Relaxed point defects in InGa3N4 (Pmc21)

Each is one defect in a periodic cell, named by the atoms that it adds and removes. Nearby atoms may have rearranged, and its site needn't be the most stable one. Unless it was free, the lattice is the bulk crystal's, which may come from another functional.

In in place of one N atom (Ga36In13N47, charge +1, atomic moments summing to 0.7 μB), loosely relaxed in r2SCAN:
96
Lattice="0 0 -10.6359 9.7755 0 -5.318 0 -11.3755 0" pbc="T T T"
In 9.757 -9.364 -15.932
N 8.092 -6.657 -13.993
N 9.723 -4.114 -14.017
N 6.492 -3.932 -13.992
N 8.417 -0.805 -14.025
N 6.524 -9.431 -13.791
N 9.722 -9.268 -13.745
Ga 4.898 -10.381 -13.267
Ga 8.161 -10.362 -13.268
Ga 6.507 -7.548 -13.29
Ga 9.738 -7.414 -13.272
Ga 8.076 -4.853 -13.312
Ga 4.902 -4.844 -13.299
In 6.656 -1.897 -13.287
N 1.621 -10.477 -11.463
N 4.859 -10.58 -11.355
N 8.127 -10.584 -11.367
N 3.256 -7.401 -11.333
N 6.505 -7.416 -11.331
N 9.762 -7.362 -11.313
N 1.629 -4.711 -11.314
N 4.887 -4.717 -11.333
N 8.124 -4.713 -11.326
N 3.312 -1.998 -11.321
N 6.493 -1.945 -11.131
N 9.74 -1.983 -10.839
In 9.726 -9.405 -10.656
Ga 3.259 -3.842 -10.657
In 3.254 -9.428 -10.61
In 6.494 -9.447 -10.625
Ga 8.112 -6.554 -10.629
Ga 1.633 -6.549 -10.642
Ga 4.886 -6.549 -10.647
Ga 9.759 -3.958 -10.552
Ga 6.501 -3.836 -10.639
Ga 4.834 -0.988 -10.638
Ga 8.069 -0.946 -10.581
In 0.933 -0.591 -9.336
N 1.633 -6.664 -8.671
N 8.114 -6.659 -8.66
N 4.904 -6.631 -8.677
N 3.272 -3.98 -8.698
N 6.518 -3.941 -8.679
N 4.683 -0.825 -8.703
N 8.029 -0.756 -8.671
N 9.763 -4.057 -8.624
N 6.489 -9.422 -8.476
N 9.73 -9.382 -8.513
N 3.3 -9.316 -8.456
In 9.619 -2.004 -8.154
Ga 4.861 -10.401 -7.977
Ga 3.286 -7.451 -7.973
Ga 6.494 -7.535 -7.977
Ga 9.752 -7.497 -7.988
Ga 1.647 -4.845 -8.02
Ga 4.897 -4.802 -8.007
Ga 8.098 -4.839 -7.958
In 6.376 -1.912 -7.988
Ga 8.12 -10.362 -7.942
Ga 1.65 -10.098 -7.874
In 3.019 -1.964 -7.905
In 0.052 -2.303 -7.611
N 4.894 -10.574 -6.07
N 1.621 -10.568 -5.991
N 8.16 -10.554 -6.024
N 3.258 -7.377 -6.013
N 6.512 -7.404 -6.018
N 9.765 -7.369 -6.024
N 1.615 -4.714 -6.026
N 4.895 -4.712 -6.026
N 8.135 -4.694 -5.998
N 6.534 -1.954 -5.833
N 3.275 -1.956 -5.696
Ga 8.134 -0.976 -5.359
In 3.297 -9.412 -5.332
In 6.509 -9.433 -5.307
Ga 1.631 -6.554 -5.312
Ga 4.898 -6.546 -5.324
Ga 8.128 -6.537 -5.326
Ga 3.259 -3.895 -5.346
Ga 6.508 -3.836 -5.319
Ga 4.935 -0.951 -5.327
Ga 1.645 -0.971 -5.215
N 4.898 -6.667 -3.351
N 3.254 -4.068 -3.391
N 5.034 -0.756 -3.411
N 1.627 -6.673 -3.341
N 3.293 -9.39 -3.195
N 1.66 -0.812 -3.18
In 3.485 -2.051 -2.9
Ga 1.62 -10.226 -2.743
Ga 3.27 -7.512 -2.657
Ga 1.635 -4.85 -2.633
Ga 1.755 -1 -1.095
N 0.065 -1.918 -0.539
Ga 0.004 -3.846 -0.003

In in place of one N atom (Ga36In13N47, charge -1, atomic moments summing to 0.7 μB), loosely relaxed in r2SCAN:
96
Lattice="0 0 -10.6359 9.7755 0 -5.318 0 -11.3755 0" pbc="T T T"
N 8.1 -0.63 -14.078
N 8.067 -6.741 -13.995
N 6.319 -4.001 -14.017
In 9.761 -3.774 -13.989
N 6.444 -9.418 -13.801
Ga 4.877 -10.455 -13.281
Ga 8.101 -10.287 -13.295
Ga 6.442 -7.572 -13.302
In 6.618 -1.968 -13.347
Ga 7.818 -4.942 -13.23
In 9.769 -1.467 -13.039
N 1.693 -4.786 -11.474
N 1.622 -10.577 -11.367
N 4.88 -10.627 -11.363
N 8.141 -10.585 -11.381
N 6.5 -7.456 -11.342
N 3.268 -7.449 -11.332
N 4.873 -4.755 -11.34
N 8.079 -4.787 -11.266
N 6.504 -1.978 -11.172
N 3.238 -1.994 -11.112
Ga 1.642 -6.564 -10.653
Ga 1.589 -1 -10.651
In 0 -9.456 -10.61
In 3.261 -9.483 -10.627
In 6.495 -9.482 -10.623
Ga 4.891 -6.583 -10.646
Ga 8.137 -6.623 -10.646
Ga 3.247 -3.891 -10.644
Ga 6.48 -3.85 -10.645
Ga 4.873 -1.025 -10.613
Ga 8.073 -0.972 -10.581
N 1.671 -0.648 -8.755
N 1.714 -6.736 -8.676
N 4.938 -6.681 -8.671
N 8.15 -6.739 -8.688
N 3.444 -4 -8.694
N 6.554 -3.959 -8.709
N 9.771 -4.023 -8.73
N 4.867 -0.846 -8.699
N 8.076 -0.776 -8.687
N 6.515 -9.451 -8.478
N 0.004 -9.364 -8.461
N 3.332 -9.421 -8.483
Ga 8.132 -4.88 -8.106
Ga 4.903 -10.453 -7.96
Ga 8.149 -10.395 -7.954
Ga 1.677 -10.296 -7.978
Ga 3.333 -7.571 -7.985
Ga 6.53 -7.579 -7.97
Ga 0.008 -7.473 -7.991
Ga 4.997 -4.847 -7.99
In 3.168 -1.969 -8.022
Ga 1.925 -4.922 -7.908
In 6.495 -1.957 -7.941
N 8.07 -4.793 -6.166
N 1.637 -10.589 -6.063
N 8.158 -10.578 -6.054
N 4.898 -10.629 -6.044
N 3.279 -7.458 -6.023
N 6.511 -7.454 -6.013
N 0.004 -7.427 -6.027
N 4.903 -4.754 -6.024
N 1.704 -4.789 -5.934
N 3.274 -1.981 -5.85
N 6.543 -1.996 -5.797
Ga 9.762 -3.895 -5.745
N 0.002 -1.901 -5.577
Ga 0.006 -3.871 -5.416
In 0.002 -9.465 -5.324
In 3.282 -9.483 -5.306
In 6.518 -9.487 -5.309
Ga 1.647 -6.622 -5.323
Ga 4.89 -6.584 -5.33
Ga 8.135 -6.566 -5.338
Ga 3.298 -3.854 -5.321
Ga 6.528 -3.892 -5.33
Ga 1.704 -0.974 -5.261
Ga 4.905 -1.028 -5.298
Ga 8.189 -1.001 -5.332
N 1.628 -6.736 -3.364
N 4.839 -6.68 -3.354
N 3.215 -3.956 -3.382
N 1.701 -0.775 -3.367
N 4.911 -0.849 -3.382
N 3.264 -9.45 -3.161
N 0.003 -9.442 -3.173
In 0.001 -1.919 -2.859
Ga 1.634 -4.876 -2.784
Ga 0.002 -7.565 -2.653
Ga 3.25 -7.578 -2.653
Ga 4.769 -4.848 -2.67
Ga 1.633 -10.395 -2.633
In 3.284 -1.954 -2.62
N 0.001 -7.421 -0.688
N 0.002 -1.936 -0.692
